Relaxed structures: NbAg2

Shear strain was applied to NbAg2 between [0001] and [1-100]. The strain is the decrease of the right angle between them, in hundredths of a radian. Only the atoms relaxed in the strained cells.

NbAg2 (P6/mmm), relaxed in optPBE-vdW (VASP):
{"group": "P6/mmm", "cell": {"a": 4.73, "c": 2.73}, "sites": [["Ag", "2d", "1/3", "2/3", 0.5], ["Nb", "1a", 0, 0, 0]]}

NbAg2 (P6/mmm), +1.12% shear strain between [0001] and [1-100], relaxed in r2SCAN (our DFT code):
{"group": "C2/m", "cell": {"a": 8.123, "b": 4.69, "c": 2.699, "beta": 90.64}, "sites": [["Ag", "4i", 0.1667, 0.5, 0.5], ["Nb", "2a", 0, 0, 0]]}

NbAg2 (P6/mmm), +1.12% shear strain between [0001] and [1-100], relaxed in PBEsol (our DFT code):
{"group": "C2/m", "cell": {"a": 8.028, "b": 4.635, "c": 2.69, "beta": 90.64}, "sites": [["Ag", "4i", 0.1667, 0.5, 0.5], ["Nb", "2a", 0, 0, 0]]}

NbAg2 (P6/mmm), +1.12% shear strain between [0001] and [1-100], relaxed in optPBE-vdW (VASP):
{"group": "C2/m", "cell": {"a": 8.193, "b": 4.73, "c": 2.73, "beta": 90.64}, "sites": [["Ag", "4i", 0.1667, 0.5, 0.5001], ["Nb", "2a", 0, 0, 0]]}

NbAg2 (P6/mmm), +1.12% shear strain between [0001] and [1-100], relaxed in HSE06 (our DFT code):
{"group": "C2/m", "cell": {"a": 8.142, "b": 4.701, "c": 2.684, "beta": 90.64}, "sites": [["Ag", "4i", 0.1667, 0.5, 0.5], ["Nb", "2a", 0, 0, 0]]}

NbAg2 (P6/mmm), +1.12% shear strain between [0001] and [1-100], relaxed in LDA (SIESTA):
{"group": "C2/m", "cell": {"a": 7.962, "b": 4.597, "c": 2.669, "beta": 90.64}, "sites": [["Ag", "4i", 0.1667, 0.5, 0.5007], ["Nb", "2a", 0, 0, 0]]}

NbAg2 (P6/mmm), +2.25% shear strain between [0001] and [1-100], relaxed in r2SCAN (our DFT code):
{"group": "C2/m", "cell": {"a": 8.123, "b": 4.69, "c": 2.7, "beta": 91.29}, "sites": [["Ag", "4i", 0.1666, 0.5, 0.4999], ["Nb", "2a", 0, 0, 0]]}

NbAg2 (P6/mmm), +2.25% shear strain between [0001] and [1-100], relaxed in PBEsol (our DFT code):
{"group": "C2/m", "cell": {"a": 8.028, "b": 4.635, "c": 2.69, "beta": 91.29}, "sites": [["Ag", "4i", 0.1666, 0.5, 0.5001], ["Nb", "2a", 0, 0, 0]]}

NbAg2 (P6/mmm), +2.25% shear strain between [0001] and [1-100], relaxed in optPBE-vdW (VASP):
{"group": "C2/m", "cell": {"a": 8.193, "b": 4.73, "c": 2.73, "beta": 91.29}, "sites": [["Ag", "4i", 0.1666, 0.5, 0.5001], ["Nb", "2a", 0, 0, 0]]}

NbAg2 (P6/mmm), +2.25% shear strain between [0001] and [1-100], relaxed in HSE06 (our DFT code):
{"group": "C2/m", "cell": {"a": 8.142, "b": 4.701, "c": 2.684, "beta": 91.29}, "sites": [["Ag", "4i", 0.1666, 0.5, 0.5001], ["Nb", "2a", 0, 0, 0]]}

NbAg2 (P6/mmm), +2.25% shear strain between [0001] and [1-100], relaxed in LDA (SIESTA):
{"group": "C2/m", "cell": {"a": 7.963, "b": 4.597, "c": 2.669, "beta": 91.29}, "sites": [["Ag", "4i", 0.1666, 0.5, 0.5009], ["Nb", "2a", 0, 0, 0]]}

NbAg2 (P6/mmm), +3.38% shear strain between [0001] and [1-100], relaxed in r2SCAN (our DFT code):
{"group": "C2/m", "cell": {"a": 8.124, "b": 4.69, "c": 2.7, "beta": 91.94}, "sites": [["Ag", "4i", 0.1666, 0.5, 0.4998], ["Nb", "2a", 0, 0, 0]]}

NbAg2 (P6/mmm), +3.38% shear strain between [0001] and [1-100], relaxed in PBEsol (our DFT code):
{"group": "C2/m", "cell": {"a": 8.029, "b": 4.635, "c": 2.69, "beta": 91.94}, "sites": [["Ag", "4i", 0.1666, 0.5, 0.5002], ["Nb", "2a", 0, 0, 0]]}

NbAg2 (P6/mmm), +3.38% shear strain between [0001] and [1-100], relaxed in optPBE-vdW (VASP):
{"group": "C2/m", "cell": {"a": 8.194, "b": 4.73, "c": 2.73, "beta": 91.94}, "sites": [["Ag", "4i", 0.1666, 0.5, 0.4999], ["Nb", "2a", 0, 0, 0]]}

NbAg2 (P6/mmm), +3.38% shear strain between [0001] and [1-100], relaxed in HSE06 (our DFT code):
{"group": "C2/m", "cell": {"a": 8.143, "b": 4.701, "c": 2.684, "beta": 91.94}, "sites": [["Ag", "4i", 0.1666, 0.5, 0.5002], ["Nb", "2a", 0, 0, 0]]}

NbAg2 (P6/mmm), +3.38% shear strain between [0001] and [1-100], relaxed in LDA (SIESTA):
{"group": "C2/m", "cell": {"a": 7.963, "b": 4.597, "c": 2.67, "beta": 91.94}, "sites": [["Ag", "4i", 0.1666, 0.5, 0.4995], ["Nb", "2a", 0, 0, 0]]}
